Relaxed structures: P63mc CdS(10-10) on I-42d AgInTe2(001)

3 cells of CdS(10-10) on 2 of AgInTe2(001), with [0001] along [100]; the film is strained by +4.4% and −3.9% in the plane and −0.7% along its normal. The learned potential PET-MAD placed the film on the substrate, for up to three pairs of terminations. DFT then relaxed up to 6 Å on each side of the interface, with the rest of the substrate held and the rest of the film rigid, and the same atoms of each slab alone.

The interface (14 Ag, 36 Cd, 14 In, 36 S and 28 Te atoms), relaxed in r2SCAN+rVV10:
128
Lattice="6.4964 0 0 0 12.9928 0 0 0 56" pbc="T T F"
Te 4.595 5.431 6.62
Te 4.595 11.927 6.62
Ag 4.149 3.596 8.484
Ag 4.149 10.092 8.484
In 5.988 6.089 8.781
In 5.988 12.585 8.781
Te 1.646 4.731 9.925
Te 1.646 11.228 9.925
Te 4.761 1.645 10.243
Te 4.761 8.142 10.243
In 0.046 3.262 11.713
Ag 3.062 6.338 11.682
In 0.046 9.759 11.713
Ag 3.062 12.835 11.682
Te 1.624 1.596 13.278
Te 4.872 4.9 13.278
Te 1.624 8.093 13.278
Te 4.872 11.396 13.278
Ag 0 0 14.864
In 3.248 3.248 14.864
Ag 0 6.496 14.864
In 3.248 9.745 14.864
Te 4.9 1.624 16.45
Te 1.596 4.872 16.45
Te 4.9 8.12 16.45
Te 1.596 11.369 16.45
In 3.248 0 18.037
Ag 0 3.248 18.037
In 3.248 6.496 18.037
Ag 0 9.745 18.037
Te 1.624 1.652 19.623
Te 4.872 4.845 19.623
Te 1.624 8.148 19.623
Te 4.872 11.341 19.623
In 0 0 21.209
Ag 3.248 3.248 21.209
In 0 6.496 21.209
Ag 3.248 9.745 21.209
Te 4.845 1.624 22.796
Te 1.652 4.872 22.796
Te 4.845 8.12 22.796
Te 1.652 11.369 22.796
In 6.189 10.083 24.272
Ag 3.218 0.064 24.45
In 0.249 2.969 24.443
Ag 3.29 6.613 24.48
Te 4.446 4.263 25.458
Te 1.276 8.164 25.621
Te 4.565 11.25 26.124
Ag 5.609 6.558 26.309
Te 1.679 1.426 26.37
Ag 0.485 12.077 27.11
In 4.26 8.44 27.696
In 3.103 3.57 27.761
Te 1.417 9.555 28.014
Te 0.952 5.25 28.178
S 3.96 12.056 30.055
S 3.855 3.361 30.19
Cd 1.424 7.499 30.173
S 3.946 7.803 30.375
Cd 1.204 3.578 30.496
Cd 1.571 12.055 30.638
Cd 4.536 1.12 31.35
S 0.607 1.281 31.377
Cd 4.535 5.588 31.392
S 0.652 9.869 31.423
Cd 4.591 10.026 31.442
S 0.545 5.673 31.736
S 3.876 1.286 33.827
Cd 1.324 1.3 33.855
S 3.904 5.6 33.884
Cd 1.333 9.944 33.858
S 3.876 9.958 33.897
Cd 1.409 5.633 34.053
Cd 4.564 3.449 35.035
S 0.61 3.46 35
S 0.61 7.791 35
Cd 4.564 7.78 35.035
S 0.61 12.122 35
Cd 4.564 12.111 35.035
Cd 1.315 3.452 37.435
Cd 1.315 7.783 37.435
Cd 1.315 12.114 37.435
S 3.857 3.456 37.469
S 3.857 7.787 37.469
S 3.857 12.118 37.469
S 0.61 1.295 38.57
Cd 4.564 1.284 38.605
S 0.61 5.626 38.57
Cd 4.564 5.614 38.605
Cd 4.564 9.945 38.605
S 0.61 9.957 38.57
Cd 1.315 1.287 41.005
S 3.857 1.291 41.04
Cd 1.315 5.618 41.005
S 3.857 5.622 41.04
Cd 1.315 9.949 41.005
S 3.857 9.953 41.04
S 0.61 3.46 42.14
S 0.61 7.791 42.14
S 0.61 12.122 42.14
Cd 4.564 3.449 42.175
Cd 4.564 7.78 42.175
Cd 4.564 12.111 42.175
Cd 1.315 3.452 44.575
S 3.857 3.456 44.61
Cd 1.315 7.783 44.575
S 3.857 7.787 44.61
Cd 1.315 12.114 44.575
S 3.857 12.118 44.61
S 0.65 1.289 45.73
Cd 4.611 1.29 45.669
S 0.65 5.62 45.73
Cd 4.611 5.621 45.669
S 0.65 9.951 45.73
Cd 4.611 9.952 45.669
S 3.899 1.29 48.116
S 3.899 5.621 48.116
S 3.899 9.952 48.116
Cd 1.321 1.288 48.232
Cd 1.321 5.619 48.232
Cd 1.321 9.95 48.232
Cd 4.985 3.455 48.716
Cd 4.985 7.786 48.716
Cd 4.985 12.117 48.716
S 0.799 3.454 49.411
S 0.799 7.785 49.411
S 0.799 12.115 49.411

The strained slab of P63mc CdS(10-10) alone (36 Cd and 36 S atoms), relaxed in r2SCAN+rVV10:
72
Lattice="6.4964 0 0 0 12.9928 0 0 0 33.6" pbc="T T F"
S 4.028 3.454 7.192
S 4.028 7.787 7.193
S 4.029 12.117 7.192
Cd 1.717 3.452 7.888
Cd 1.717 7.784 7.888
Cd 1.717 12.113 7.888
Cd 4.556 1.289 8.37
Cd 4.556 5.621 8.37
Cd 4.556 9.952 8.371
S 0.637 1.287 8.487
S 0.637 5.618 8.488
S 0.636 9.95 8.488
Cd 1.355 1.29 10.934
S 3.89 1.281 10.88
Cd 1.355 5.621 10.934
S 3.889 5.613 10.879
S 3.889 9.943 10.88
Cd 1.355 9.952 10.935
Cd 4.555 3.444 12.032
S 0.601 3.455 11.996
S 0.601 7.786 11.996
Cd 4.555 7.775 12.032
S 0.601 12.117 11.996
Cd 4.555 12.106 12.032
Cd 1.307 3.447 14.431
Cd 1.307 7.778 14.431
Cd 1.307 12.109 14.431
S 3.849 3.451 14.466
S 3.849 7.782 14.466
S 3.849 12.113 14.466
S 0.601 1.29 15.567
Cd 4.555 1.278 15.602
S 0.601 5.621 15.567
Cd 4.555 5.609 15.602
Cd 4.555 9.94 15.602
S 0.601 9.952 15.567
Cd 1.307 1.282 18.002
S 3.849 1.286 18.037
Cd 1.307 5.612 18.002
S 3.849 5.617 18.037
Cd 1.307 9.943 18.002
S 3.849 9.948 18.037
S 0.601 3.455 19.137
S 0.601 7.786 19.137
S 0.601 12.117 19.137
Cd 4.555 3.444 19.172
Cd 4.555 7.775 19.172
Cd 4.555 12.106 19.172
Cd 1.307 3.447 21.572
S 3.849 3.451 21.607
Cd 1.307 7.778 21.572
S 3.849 7.782 21.607
Cd 1.307 12.109 21.572
S 3.849 12.113 21.607
S 0.642 1.284 22.727
Cd 4.602 1.285 22.666
S 0.642 5.615 22.727
Cd 4.602 5.616 22.666
S 0.642 9.946 22.727
Cd 4.602 9.947 22.666
S 3.89 1.285 25.113
S 3.89 5.616 25.113
S 3.89 9.947 25.113
Cd 1.312 1.283 25.229
Cd 1.312 5.614 25.229
Cd 1.312 9.944 25.229
Cd 4.977 3.45 25.713
Cd 4.977 7.78 25.713
Cd 4.977 12.111 25.713
S 0.791 3.448 26.408
S 0.791 7.779 26.408
S 0.791 12.11 26.408
